Relaxed point defects in HfMgNa2Te4 (P2/m)

Each is one defect in a periodic cell, named by the atoms that it adds and removes. Nearby atoms may have rearranged, and its site needn't be the most stable one. Unless it was free, the lattice is the bulk crystal's, which may come from another functional.

One Te vacancy (Hf6Mg6Na12Te23, charge +2), loosely relaxed in r2SCAN+rVV10:
47
Lattice="7.3287 -8.3868 -0.0021 2.414 8.3868 -7.3821 4.9147 8.3868 7.38" pbc="T T T"
Te 7.328 4.333 -5.768
Te 3.594 6.287 -5.727
Na 8.415 -2.06 -3.761
Na 4.926 8.378 -3.768
Na 8.438 2.176 -3.726
Na 4.879 4.137 -3.67
Na 8.641 6.152 -3.569
Te 9.909 0.006 -1.791
Te 2.316 4.347 -1.69
Te 6.159 6.253 -1.658
Te 6.153 10.473 -1.659
Te 9.749 4.106 -1.588
Te 9.731 8.351 -1.623
Te 6.174 14.689 -1.636
Te 6.113 -1.996 -1.519
Te 2.455 0.032 -1.468
Te 6.123 2.004 -1.542
Hf 7.744 0.009 -0.29
Mg 3.498 -2.292 -0.173
Mg 3.496 2.348 -0.168
Hf 7.34 -4.195 0.018
Hf 7.386 4.209 -0.014
Mg 10.985 6.281 0.008
Hf 7.342 8.387 -0.012
Hf 14.588 8.385 0.027
Mg 10.987 10.516 -0.005
Hf 7.321 12.569 0.018
Mg 11.048 2.075 0.078
Mg 3.715 6.223 0.097
Te 8.446 -2.001 1.629
Te 8.44 2.004 1.633
Te 4.927 4.056 1.631
Te 12.265 4.191 1.615
Te 4.947 8.349 1.633
Te 12.237 8.432 1.626
Te 8.508 10.483 1.641
Te 8.494 -6.249 1.666
Te 8.491 6.261 1.666
Na 9.801 -4.143 3.686
Na 9.815 0.022 3.711
Na 6.146 2.073 3.722
Na 9.802 4.193 3.693
Na 6.125 6.282 3.704
Na 9.761 8.382 3.692
Na 6.154 10.461 3.701
Te 11.091 2.128 5.746
Te 7.253 4.109 5.688

One Hf vacancy (Hf5Mg6Na12Te24, charge -4), relaxed in r2SCAN+rVV10:
47
Lattice="7.3287 -8.3868 -0.0021 2.414 8.3868 -7.3821 4.9147 8.3868 7.38" pbc="T T T"
Te 7.357 4.267 -5.777
Te 3.639 6.158 -5.687
Na 8.538 -2.031 -3.782
Na 8.536 2.057 -3.788
Na 4.795 8.373 -3.811
Na 4.868 4.111 -3.737
Na 8.549 6.281 -3.707
Te 2.568 -0.006 -1.74
Te 2.405 4.248 -1.65
Te 6.14 6.268 -1.672
Te 6.135 10.421 -1.659
Te 6.105 14.557 -1.715
Te 6.206 -2.062 -1.612
Te 9.731 0.029 -1.619
Te 6.197 2.111 -1.641
Te 9.723 4.209 -1.604
Te 9.698 8.357 -1.647
Mg 3.559 -2.036 -0.057
Mg 3.543 2.045 -0.066
Hf 7.338 -4.343 0.002
Hf 7.315 -0.026 0.007
Mg 11.009 2.096 -0.006
Hf 7.333 4.194 -0.007
Mg 3.657 6.29 -0.006
Hf 7.345 8.413 -0.021
Mg 11.111 10.421 0.039
Hf 7.325 12.729 -0.017
Mg 11.123 6.344 0.053
Te 8.528 -2.035 1.643
Te 4.965 0.03 1.635
Te 12.259 4.14 1.638
Te 4.944 4.175 1.589
Te 8.468 6.279 1.626
Te 4.934 8.359 1.609
Te 8.457 10.449 1.595
Te 8.554 -6.178 1.697
Te 8.525 2.116 1.657
Te 12.101 8.391 1.727
Na 6.119 2.101 3.695
Na 2.458 4.188 3.679
Na 9.798 4.276 3.721
Na 9.787 8.387 3.681
Na 9.866 0.012 3.799
Na 6.124 6.33 3.779
Na 6.132 10.416 3.773
Te 11.03 2.229 5.67
Te 7.31 4.119 5.761

One interstitial Te atom (Hf6Mg6Na12Te25, charge -2), relaxed in r2SCAN+rVV10:
49
Lattice="7.3287 -8.3868 -0.0021 2.414 8.3868 -7.3821 4.9147 8.3868 7.38" pbc="T T T"
Te 7.351 4.223 -5.812
Te 3.554 6.303 -5.779
Te 10.646 1.857 -5.673
Na 8.427 -2.055 -3.842
Na 4.828 4.256 -3.756
Na 8.293 2.189 -3.706
Na 4.911 8.338 -3.696
Na 4.9 0.091 -3.618
Na 8.291 6.275 -3.648
Na 12.102 3.915 -3.225
Te 2.176 4.207 -1.962
Te 9.633 0.079 -1.846
Te 6.105 -2.125 -1.702
Te 2.348 0.028 -1.655
Te 9.704 4.2 -1.681
Te 6.306 10.364 -1.652
Te 6.18 14.598 -1.731
Te 5.983 2.29 -1.572
Te 9.763 8.28 -1.615
Te 6.089 6.22 -1.532
Mg 3.486 6.47 -0.298
Hf 7.182 0.013 -0.173
Mg 11.083 2.037 -0.138
Mg 3.415 2.118 -0.093
Mg 11.06 6.235 -0.065
Mg 3.66 -2.062 0
Mg 10.98 10.47 0.008
Hf 7.385 12.609 -0.028
Hf 7.565 -4.119 0.137
Hf 7.46 4.141 0.118
Hf 7.387 8.289 0.075
Te 4.764 0.16 1.522
Te 8.749 1.956 1.497
Te 12.287 4.143 1.528
Te 3.044 4.404 1.452
Te 4.918 8.293 1.556
Te 12.17 8.346 1.571
Te 8.095 -1.721 1.724
Te 8.717 6.379 1.663
Te 8.498 10.47 1.655
Te 5.879 4.103 2.255
Na 9.704 4.135 3.612
Na 6.002 10.406 3.572
Na 9.865 -0.056 3.704
Na 6.348 1.671 3.703
Na 6.243 6.539 3.739
Te 11.016 2.152 5.721
Te 7.355 4.181 5.794
Hf 12.108 0.064 7.268

One interstitial Mg atom (Hf6Mg7Na12Te24, charge +2), relaxed in r2SCAN+rVV10:
49
Lattice="7.3287 -8.3868 -0.0021 2.414 8.3868 -7.3821 4.9147 8.3868 7.38" pbc="T T T"
Te 7.297 4.231 -5.794
Te 3.575 6.302 -5.716
Mg 9.588 4.198 -4.406
Na 8.495 -2.153 -3.741
Na 4.874 4.208 -3.7
Na 4.817 8.397 -3.664
Na 8.402 1.558 -3.58
Na 8.328 6.795 -3.612
Te 6.122 -2.051 -1.681
Te 6.143 2.111 -1.67
Te 9.752 4.143 -1.71
Te 6.213 10.428 -1.654
Te 6.212 14.677 -1.678
Te 2.358 0.071 -1.591
Te 2.414 4.218 -1.639
Te 6.132 6.282 -1.63
Te 9.759 8.401 -1.585
Te 9.736 -0.108 -1.523
Hf 7.333 -4.178 -0.275
Mg 11.052 6.276 -0.093
Mg 3.61 -2.013 -0.027
Hf 7.28 0.075 -0.004
Mg 11.076 2.009 -0.029
Mg 3.662 2.132 -0.025
Hf 7.296 4.211 0.009
Hf 14.625 8.326 -0.003
Hf 7.341 8.367 0.037
Mg 10.958 10.475 0.01
Hf 7.346 12.546 0.018
Mg 3.711 6.277 0.082
Te 12.241 4.175 1.54
Te 4.899 0.086 1.576
Te 8.549 2.109 1.587
Te 4.986 4.18 1.602
Te 8.569 6.241 1.589
Te 12.235 8.349 1.566
Te 8.477 -6.246 1.656
Te 8.465 -2.119 1.67
Te 4.975 8.356 1.667
Te 8.496 10.478 1.681
Na 9.786 -0.005 3.677
Na 6.238 2.121 3.708
Na 2.902 4.158 3.746
Na 9.789 4.181 3.68
Na 6.231 6.311 3.703
Na 9.715 8.379 3.676
Na 6.08 10.51 3.673
Te 11.036 2.081 5.719
Te 7.335 4.211 5.797

One interstitial Hf atom (Hf7Mg6Na12Te24, charge +4), loosely relaxed in r2SCAN+rVV10:
49
Lattice="7.3287 -8.3868 -0.0021 2.414 8.3868 -7.3821 4.9147 8.3868 7.38" pbc="T T T"
Hf 9.761 0.034 -7.342
Te 7.358 4.242 -5.727
Te 3.616 6.312 -5.689
Na 8.464 2.153 -3.783
Na 8.483 6.385 -3.817
Na 4.854 8.479 -3.757
Na 8.531 -2.122 -3.713
Na 4.889 0.002 -3.656
Na 4.854 4.201 -3.708
Te 9.646 0.18 -1.753
Te 9.735 4.332 -1.753
Te 6.145 -2.119 -1.696
Te 6.089 2.09 -1.693
Te 2.357 4.119 -1.67
Te 6.145 10.556 -1.711
Te 6.211 14.67 -1.669
Te 2.387 -0.046 -1.623
Te 6.129 6.317 -1.601
Te 9.806 8.297 -1.637
Mg 3.152 6.383 -0.381
Mg 10.932 2.255 -0.162
Hf 7.563 3.842 -0.166
Hf 7.568 8.764 -0.171
Mg 3.542 1.995 -0.105
Hf 7.26 -4.232 -0.014
Mg 3.674 -2.107 0.012
Hf 7.27 -0.106 -0.047
Mg 11.219 6.253 0.016
Hf 7.38 12.7 0.041
Mg 11.073 10.449 0.148
Hf 5.974 6.301 1.058
Te 8.504 -6.251 1.646
Te 8.498 -2.08 1.619
Te 4.939 0.062 1.586
Te 8.563 2.028 1.645
Te 12.274 4.133 1.603
Te 8.583 6.28 1.645
Te 12.269 8.348 1.65
Te 4.825 8.607 1.623
Te 4.941 3.965 1.712
Te 8.505 10.508 1.736
Na 9.756 -4.136 3.664
Na 9.789 -0.055 3.739
Na 9.831 4.107 3.735
Na 6.225 1.991 3.768
Na 6.123 10.462 3.783
Na 6.348 6.087 4.155
Te 11.043 2.053 5.753
Te 7.381 4.032 5.885

Te in place of one Na atom (Hf6Mg6Na11Te25, charge +1), loosely relaxed in r2SCAN+rVV10:
48
Lattice="7.3287 -8.3868 -0.0021 2.414 8.3868 -7.3821 4.9147 8.3868 7.38" pbc="T T T"
Te 3.622 6.287 -5.756
Te 7.548 0.085 -5.722
Te 7.56 4.132 -5.719
Na 8.496 -2.154 -3.724
Na 5.036 0.011 -3.74
Te 8.533 2.079 -3.705
Na 5.038 4.167 -3.743
Na 12.053 4.196 -3.657
Na 8.588 6.347 -3.668
Na 4.712 8.416 -3.642
Te 2.481 -0.001 -1.767
Te 9.515 0.064 -1.674
Te 9.538 4.112 -1.673
Te 2.496 4.254 -1.732
Te 6.163 10.488 -1.678
Te 6.111 -2.118 -1.593
Te 6.131 6.299 -1.633
Te 13.47 6.311 -1.625
Te 9.771 8.373 -1.544
Te 5.99 2.094 -1.445
Hf 7.51 -4.205 -0.148
Hf 0.206 0.025 -0.148
Mg 10.95 2.097 -0.058
Mg 3.614 -2.052 -0.04
Mg 3.667 2.101 0
Mg 3.726 6.243 0.037
Mg 10.978 6.269 -0.019
Hf 7.298 8.396 0.001
Mg 11.041 10.489 0.044
Hf 7.366 12.575 -0.007
Hf 7.155 0.02 0.14
Hf 7.141 4.172 0.14
Te 1.343 2.103 1.444
Te 12.221 4.21 1.539
Te 8.554 -2.066 1.579
Te 8.517 6.282 1.627
Te 4.901 8.412 1.572
Te 4.839 -0.057 1.728
Te 8.485 2.095 1.673
Te 8.503 10.485 1.671
Te 4.859 4.198 1.761
Na 6.098 10.52 3.644
Na 9.787 0.001 3.688
Na 6.155 2.063 3.728
Na 9.787 4.194 3.686
Na 6.116 6.295 3.688
Te 11.099 2.102 5.7
Te 7.347 4.176 5.796

Te in place of one Na atom (Hf6Mg6Na11Te25, charge +3), relaxed in r2SCAN+rVV10:
48
Lattice="7.3287 -8.3868 -0.0021 2.414 8.3868 -7.3821 4.9147 8.3868 7.38" pbc="T T T"
Te 3.567 6.295 -5.694
Te 7.365 0.071 -5.616
Te 7.4 4.198 -5.61
Na 8.468 -2.245 -3.688
Te 8.521 2.092 -3.688
Na 4.792 4.199 -3.66
Na 8.613 6.442 -3.706
Na 4.967 8.384 -3.734
Te 9.684 -0.003 -1.783
Te 9.715 4.127 -1.772
Te 6.285 2.082 -1.735
Te 6.188 6.29 -1.697
Te 6.209 10.5 -1.711
Te 6.094 -2.113 -1.599
Te 2.33 0.108 -1.598
Te 13.46 6.302 -1.607
Te 2.403 4.171 -1.548
Te 9.791 8.382 -1.534
Hf 7.286 -4.169 -0.071
Mg 3.534 -1.984 -0.051
Mg 11.042 2.058 -0.065
Mg 3.625 2.096 0.018
Hf 7.355 4.251 0.014
Mg 3.806 6.178 0.043
Mg 10.99 6.285 -0.006
Hf 7.301 8.423 -0.043
Hf 7.365 12.553 0.035
Hf 7.323 16.726 -0.02
Hf 7.389 -0.029 0.065
Mg 10.952 10.527 0.058
Te 4.935 0.032 1.528
Te 12.204 4.202 1.526
Te 8.575 -2.08 1.592
Te 8.567 2.095 1.585
Te 5.002 4.079 1.572
Te 8.528 6.286 1.608
Te 4.922 8.356 1.561
Te 8.387 -6.272 1.725
Te 8.456 10.476 1.7
Na 2.561 4.243 3.644
Na 9.799 0.022 3.685
Na 6.243 2.058 3.704
Na 9.783 4.175 3.687
Na 6.117 6.29 3.684
Na 9.69 8.347 3.734
Na 6.01 10.526 3.661
Te 11.017 2.1 5.786
Te 7.327 4.227 5.809

Te in place of one Na atom (Hf6Mg6Na11Te25, charge -1), loosely relaxed in r2SCAN+rVV10:
48
Lattice="7.3287 -8.3868 -0.0021 2.414 8.3868 -7.3821 4.9147 8.3868 7.38" pbc="T T T"
Te 7.319 4.24 -5.774
Te 3.589 6.319 -5.756
Te 10.646 2.125 -5.571
Na 4.838 4.304 -3.788
Na 5.021 8.418 -3.808
Na 8.578 -2.073 -3.707
Na 8.58 6.298 -3.737
Te 8.031 1.639 -2.523
Te 6.153 -2.076 -1.758
Te 6.185 6.257 -1.683
Te 9.755 8.422 -1.655
Te 6.23 10.479 -1.67
Te 6.181 14.664 -1.658
Te 10.098 -0.167 -1.609
Te 2.329 0.005 -1.585
Te 2.339 4.222 -1.553
Te 9.974 4.369 -1.628
Te 5.414 2.271 -1.493
Hf 7.434 3.944 -0.372
Hf 7.311 0.155 -0.317
Hf 7.284 -4.127 0.042
Mg 3.69 -2.066 -0.022
Mg 11.131 2.128 -0.015
Hf 7.411 8.317 -0.012
Hf 14.612 8.418 -0.001
Mg 11.02 10.504 0.002
Hf 7.356 12.582 -0.03
Mg 11.039 6.333 0.057
Mg 3.776 6.123 0.2
Mg 3.301 2.108 0.394
Te 8.489 -1.977 1.542
Te 8.555 2.059 1.493
Te 8.473 6.161 1.545
Te 4.979 0.005 1.55
Te 12.339 4.176 1.648
Te 5.012 8.395 1.619
Te 12.231 8.367 1.597
Te 8.542 10.476 1.633
Te 5.038 4.134 1.671
Na 6.201 2.062 3.648
Na 2.521 4.228 3.587
Na 9.781 4.179 3.619
Na 9.724 8.329 3.616
Na 9.824 -0.008 3.651
Na 6.145 6.273 3.682
Na 6.175 10.492 3.722
Te 11.066 2.119 5.71
Te 7.345 4.2 5.746

Te in place of one Na atom (Hf6Mg6Na11Te25, charge +2, atomic moments summing to 0.6 μB), loosely relaxed in r2SCAN+rVV10:
48
Lattice="7.3287 -8.3868 -0.0021 2.414 8.3868 -7.3821 4.9147 8.3868 7.38" pbc="T T T"
Te 7.453 0.08 -5.672
Te 7.471 4.167 -5.657
Te 3.594 6.292 -5.728
Na 8.483 -2.199 -3.71
Te 8.531 2.084 -3.705
Na 4.901 4.203 -3.714
Na 8.602 6.392 -3.681
Na 4.848 8.384 -3.67
Te 9.605 0.03 -1.735
Te 2.411 0.053 -1.691
Te 9.627 4.114 -1.721
Te 6.159 6.296 -1.661
Te 6.19 10.492 -1.684
Te 6.101 -2.125 -1.596
Te 6.093 2.092 -1.581
Te 2.455 4.217 -1.64
Te 13.469 6.317 -1.603
Te 9.777 8.382 -1.536
Hf 7.41 -4.191 -0.099
Mg 3.571 -2.016 -0.055
Hf 0.119 0.001 -0.075
Mg 10.993 2.078 -0.058
Mg 3.667 2.096 -0.004
Mg 3.77 6.208 0.049
Mg 10.977 6.269 -0.02
Hf 7.302 8.404 -0.015
Mg 10.999 10.512 0.047
Hf 7.363 12.568 0.012
Hf 7.256 0.004 0.091
Hf 7.232 4.199 0.063
Te 12.215 4.206 1.534
Te 8.568 -2.063 1.586
Te 4.88 -0.021 1.636
Te 1.244 2.109 1.577
Te 8.521 2.1 1.627
Te 8.515 6.27 1.604
Te 4.913 8.391 1.569
Te 4.93 4.136 1.675
Te 8.476 10.482 1.679
Na 9.787 -4.156 3.7
Na 9.79 0.015 3.693
Na 6.186 2.056 3.715
Na 9.786 4.184 3.683
Na 6.115 6.294 3.685
Na 9.802 8.349 3.672
Na 6.065 10.529 3.66
Te 11.061 2.099 5.746
Te 7.334 4.2 5.8

Te in place of one Mg atom (Hf6Mg5Na12Te25, charge +2), loosely relaxed in r2SCAN+rVV10:
48
Lattice="7.3287 -8.3868 -0.0021 2.414 8.3868 -7.3821 4.9147 8.3868 7.38" pbc="T T T"
Te 7.369 4.196 -5.713
Te 3.58 6.292 -5.736
Na 8.484 -2.073 -3.778
Na 4.868 0.027 -3.703
Na 8.541 2.092 -3.689
Na 4.868 4.209 -3.698
Na 4.874 8.371 -3.683
Na 4.878 12.561 -3.688
Na 8.591 6.269 -3.609
Te 6.163 -2.07 -1.671
Te 9.706 -0.003 -1.668
Te 6.168 6.29 -1.65
Te 6.15 10.48 -1.653
Te 6.154 14.654 -1.677
Te 2.358 -0.033 -1.625
Te 6.182 2.105 -1.586
Te 9.729 4.145 -1.639
Te 2.38 4.272 -1.605
Te 9.739 8.383 -1.595
Hf 7.201 -4.16 -0.047
Mg 3.646 -2.16 -0.024
Hf 7.461 -0.024 0.043
Te 3.665 2.098 -0.004
Mg 11.01 2.065 0.03
Hf 7.448 4.269 0.004
Mg 10.995 6.29 -0.005
Mg 3.689 6.355 0.02
Hf 14.542 8.318 -0.015
Hf 7.324 8.413 -0.031
Mg 10.981 10.517 -0.041
Hf 7.339 12.561 0.027
Te 8.48 -6.297 1.581
Te 4.953 -0.077 1.601
Te 4.977 4.23 1.619
Te 12.253 4.199 1.585
Te 4.952 8.382 1.643
Te 12.259 8.437 1.633
Te 8.514 10.496 1.645
Te 8.498 -2.114 1.664
Te 8.515 2.101 1.671
Te 8.51 6.313 1.67
Na 9.781 0.004 3.69
Na 6.139 2.067 3.715
Na 9.793 4.194 3.686
Na 6.125 6.29 3.687
Na 6.113 10.517 3.657
Te 11.062 2.099 5.7
Te 7.294 4.201 5.734

Na in place of one Te atom (Hf6Mg6Na13Te23, charge +3), loosely relaxed in r2SCAN+rVV10:
48
Lattice="7.3287 -8.3868 -0.0021 2.414 8.3868 -7.3821 4.9147 8.3868 7.38" pbc="T T T"
Hf 9.624 0.015 -7.294
Te 7.311 4.429 -5.742
Te 3.554 6.293 -5.689
Na 8.356 -2.015 -3.778
Na 4.966 8.359 -3.761
Na 8.429 2.219 -3.716
Na 4.864 4.147 -3.658
Na 8.7 6.1 -3.493
Te 10.042 0.018 -1.878
Te 2.257 4.446 -1.758
Te 6.166 6.237 -1.632
Te 9.731 8.327 -1.59
Te 6.154 10.444 -1.629
Te 6.19 14.709 -1.609
Te 6.094 -1.943 -1.48
Te 6.152 1.996 -1.533
Te 9.789 4.082 -1.548
Te 2.513 0.058 -1.332
Hf 7.879 0.007 -0.365
Mg 3.368 -2.417 -0.193
Mg 3.352 2.541 -0.233
Hf 7.321 -4.178 0.032
Hf 7.425 4.207 -0.015
Mg 10.985 6.273 0.046
Hf 7.349 8.376 0.023
Mg 10.969 10.522 0.006
Mg 11.075 2.043 0.117
Mg 3.748 6.195 0.119
Hf 7.278 12.563 0.057
Na 4.961 0.12 0.851
Te 8.462 -1.981 1.626
Te 8.411 1.961 1.639
Te 4.932 3.937 1.635
Te 8.467 -6.213 1.705
Te 12.245 4.174 1.655
Te 8.489 6.246 1.703
Te 4.956 8.314 1.662
Te 12.205 8.469 1.668
Te 8.507 10.482 1.664
Na 9.818 0.021 3.739
Na 9.789 4.177 3.697
Na 2.511 4.26 3.712
Na 6.115 6.247 3.717
Na 9.716 8.396 3.711
Na 6.149 10.432 3.739
Na 6.18 2.044 3.812
Te 7.22 4.058 5.663
Te 11.078 2.139 5.766

Na in place of one Hf atom (Hf5Mg6Na13Te24, charge -3), relaxed in r2SCAN+rVV10:
48
Lattice="7.3287 -8.3868 -0.0021 2.414 8.3868 -7.3821 4.9147 8.3868 7.38" pbc="T T T"
Na 2.417 8.382 -7.381
Te 7.364 4.241 -5.77
Te 3.667 6.113 -5.653
Na 8.539 -2.043 -3.765
Na 8.541 2.06 -3.774
Na 4.815 8.367 -3.772
Na 4.879 4.096 -3.69
Na 8.546 6.279 -3.703
Te 2.575 -0.007 -1.725
Te 6.144 6.269 -1.665
Te 6.14 10.426 -1.652
Te 6.08 14.526 -1.728
Te 6.206 -2.062 -1.614
Te 9.727 0.022 -1.619
Te 6.197 2.107 -1.636
Te 2.399 4.233 -1.64
Te 9.71 4.201 -1.603
Te 9.699 8.362 -1.644
Hf 7.34 -4.29 0.004
Mg 3.603 -2.058 -0.036
Hf 7.322 -0.022 0.013
Mg 3.591 2.062 -0.046
Mg 11.002 2.094 -0.001
Hf 7.33 4.193 -0.002
Mg 3.662 6.289 -0.005
Mg 11.066 6.317 0.04
Hf 7.34 8.408 -0.019
Mg 11.064 10.442 0.027
Hf 7.323 12.676 -0.009
Te 8.524 -2.042 1.645
Te 4.962 0.02 1.64
Te 12.262 4.149 1.634
Te 4.949 4.18 1.599
Te 8.464 6.278 1.629
Te 4.935 8.364 1.612
Te 8.457 10.446 1.607
Te 8.58 -6.144 1.721
Te 8.519 2.117 1.658
Te 12.084 8.388 1.717
Na 6.121 2.101 3.698
Na 2.456 4.191 3.688
Na 9.784 4.291 3.686
Na 9.787 8.385 3.686
Na 9.846 0.017 3.769
Na 6.116 6.32 3.762
Na 6.128 10.427 3.753
Te 11.002 2.272 5.645
Te 7.298 4.143 5.762

Mg in place of one Te atom (Hf6Mg7Na12Te23, charge +2), loosely relaxed in r2SCAN+rVV10:
48
Lattice="7.3287 -8.3868 -0.0021 2.414 8.3868 -7.3821 4.9147 8.3868 7.38" pbc="T T T"
Hf 9.636 0.006 -7.286
Te 7.308 4.327 -5.772
Te 3.552 6.258 -5.69
Na 5.051 8.363 -3.814
Na 8.382 -2.044 -3.733
Na 4.82 0.018 -3.65
Na 8.417 2.201 -3.659
Na 4.874 4.146 -3.648
Na 8.606 6.273 -3.648
Te 9.939 0.018 -1.813
Te 2.297 4.357 -1.727
Te 9.741 4.165 -1.607
Te 6.182 6.247 -1.635
Te 9.73 8.349 -1.581
Te 6.153 10.454 -1.633
Te 6.203 14.717 -1.612
Te 6.1 -1.975 -1.477
Te 6.13 2.02 -1.476
Te 2.536 0.039 -1.298
Mg 3.352 -2.484 -0.163
Hf 7.793 0.024 -0.202
Mg 3.402 2.508 -0.059
Hf 7.334 -4.18 0.025
Mg 11.049 2.09 0.042
Hf 7.42 4.207 0.002
Mg 10.98 6.297 0.039
Hf 7.331 8.377 0.009
Mg 10.978 10.503 -0.021
Hf 7.283 12.553 0.042
Mg 3.75 6.25 0.062
Mg 4.923 -0.044 0.868
Te 8.528 -2.047 1.635
Te 12.242 4.194 1.629
Te 4.959 8.368 1.644
Te 8.444 -6.217 1.723
Te 8.525 2.057 1.653
Te 4.957 4.102 1.656
Te 8.495 6.279 1.692
Te 12.226 8.454 1.688
Te 8.518 10.484 1.652
Na 6.089 1.904 3.619
Na 9.801 0.001 3.737
Na 2.513 4.233 3.735
Na 9.794 4.208 3.731
Na 6.129 6.299 3.711
Na 6.163 10.453 3.706
Te 7.188 4.03 5.613
Te 11.114 2.11 5.747

Mg in place of one Te atom (Hf6Mg7Na12Te23, charge +4), loosely relaxed in r2SCAN+rVV10:
48
Lattice="7.3287 -8.3868 -0.0021 2.414 8.3868 -7.3821 4.9147 8.3868 7.38" pbc="T T T"
Hf 9.52 0.011 -7.193
Te 7.291 4.39 -5.704
Te 10.817 2.153 -5.578
Te 3.502 6.302 -5.64
Na 8.351 -1.988 -3.76
Na 5.103 8.337 -3.81
Na 8.457 2.195 -3.701
Na 4.814 4.169 -3.61
Na 8.696 6.141 -3.516
Te 10.115 0.004 -1.872
Te 2.194 4.456 -1.744
Te 6.311 2.015 -1.563
Te 9.798 4.086 -1.57
Te 6.194 6.225 -1.607
Te 9.739 8.326 -1.565
Te 6.168 10.446 -1.623
Te 6.217 14.743 -1.594
Te 6.148 -1.933 -1.418
Te 2.454 0.074 -1.296
Hf 8.025 0.001 -0.254
Mg 4.887 0.185 -0.178
Mg 3.252 -2.501 -0.054
Mg 3.127 2.634 -0.062
Hf 7.493 4.251 0.025
Mg 10.978 6.259 0.016
Hf 7.347 8.389 0.043
Mg 10.946 10.522 -0.024
Hf 7.292 -4.201 0.131
Mg 11.115 2.058 0.116
Mg 3.79 6.187 0.108
Hf 7.259 12.556 0.058
Te 4.961 3.865 1.603
Te 8.542 -2.028 1.675
Te 8.501 2 1.67
Te 12.233 4.205 1.654
Te 8.502 6.256 1.738
Te 4.977 8.31 1.686
Te 12.14 8.47 1.715
Te 8.506 10.507 1.676
Na 6.056 6.143 3.64
Na 9.789 4.153 3.727
Na 2.562 4.256 3.745
Na 9.674 8.416 3.678
Na 6.11 10.493 3.691
Na 9.825 0.03 3.775
Na 6.182 1.952 3.767
Te 7.207 4.065 5.643
Te 11.103 2.139 5.808

Mg in place of one Te atom (Hf6Mg7Na12Te23, charge +3, atomic moments summing to 0.3 μB), loosely relaxed in r2SCAN+rVV10:
48
Lattice="7.3287 -8.3868 -0.0021 2.414 8.3868 -7.3821 4.9147 8.3868 7.38" pbc="T T T"
Hf 9.587 -0.002 -7.235
Te 7.298 4.344 -5.752
Te 3.527 6.258 -5.667
Na 5.075 8.339 -3.827
Na 8.363 -2.024 -3.75
Na 4.812 0.028 -3.657
Na 8.412 2.196 -3.662
Na 4.858 4.143 -3.635
Na 8.645 6.197 -3.586
Te 10.01 0.016 -1.842
Te 2.259 4.407 -1.725
Te 9.747 4.124 -1.59
Te 6.186 6.233 -1.624
Te 9.73 8.337 -1.585
Te 6.153 10.445 -1.638
Te 6.214 14.735 -1.606
Te 6.118 -1.945 -1.45
Te 6.16 1.988 -1.452
Te 2.53 0.05 -1.267
Hf 7.927 0.013 -0.233
Mg 3.284 -2.537 -0.128
Mg 3.321 2.594 -0.059
Hf 7.448 4.24 0.035
Mg 10.974 6.283 0.021
Hf 7.331 8.391 0.014
Mg 10.968 10.507 -0.036
Hf 7.269 12.546 0.041
Hf 7.325 -4.198 0.073
Mg 11.073 2.076 0.07
Mg 3.767 6.244 0.095
Mg 4.895 0.016 0.35
Te 12.231 4.198 1.63
Te 8.53 -2.027 1.662
Te 8.521 2.03 1.665
Te 4.953 4.057 1.663
Te 8.504 6.284 1.713
Te 4.972 8.362 1.665
Te 12.194 8.463 1.698
Te 8.516 10.491 1.652
Te 8.441 -6.222 1.763
Na 6.102 1.908 3.641
Na 9.817 0.024 3.747
Na 9.794 4.179 3.735
Na 6.116 6.275 3.695
Na 6.158 10.488 3.699
Na 2.516 4.259 3.759
Te 7.181 4.023 5.6
Te 11.129 2.114 5.775

Hf in place of one Te atom (Hf7Mg6Na12Te23, charge +2), relaxed in r2SCAN+rVV10:
48
Lattice="7.3287 -8.3868 -0.0021 2.414 8.3868 -7.3821 4.9147 8.3868 7.38" pbc="T T T"
Hf 9.633 0.032 -7.25
Te 7.312 4.8 -5.928
Te 3.468 6.248 -5.667
Te 10.774 2.184 -5.609
Na 5.044 8.359 -3.887
Na 8.56 -2.13 -3.747
Na 4.843 0.083 -3.67
Na 4.92 4.18 -3.613
Na 12.193 4.235 -3.579
Na 8.411 2.119 -3.543
Na 8.615 6.247 -3.496
Te 6.36 -2.048 -1.774
Te 9.948 -0.033 -1.809
Te 6.117 10.399 -1.652
Te 9.678 4.156 -1.56
Te 6.158 6.284 -1.597
Te 13.485 6.372 -1.607
Te 9.679 8.349 -1.604
Te 2.484 4.168 -1.545
Te 2.577 -0.014 -1.329
Te 6.073 1.966 -1.326
Mg 2.86 -2.608 -0.286
Mg 10.909 10.426 -0.147
Hf 7.448 -4.165 -0.03
Hf 7.865 0.18 0.01
Mg 11.026 2.068 -0.017
Mg 10.939 6.32 0.026
Hf 7.172 12.513 -0.028
Hf 7.321 4.253 0.106
Mg 3.722 6.326 0.082
Hf 7.308 8.384 0.09
Hf 5.065 -0.794 0.319
Mg 3.611 2.265 0.373
Te 12.206 4.192 1.62
Te 8.55 10.553 1.632
Te 8.459 -2.023 1.71
Te 8.531 6.324 1.745
Te 4.94 8.43 1.706
Te 12.207 8.506 1.698
Te 8.584 2.2 1.797
Te 4.956 4.299 1.782
Na 5.881 1.675 3.316
Na 6.167 10.535 3.711
Na 9.771 0.051 3.767
Na 9.786 4.248 3.778
Na 6.147 6.39 3.76
Te 7.056 3.868 5.45
Te 11.1 2.146 5.782
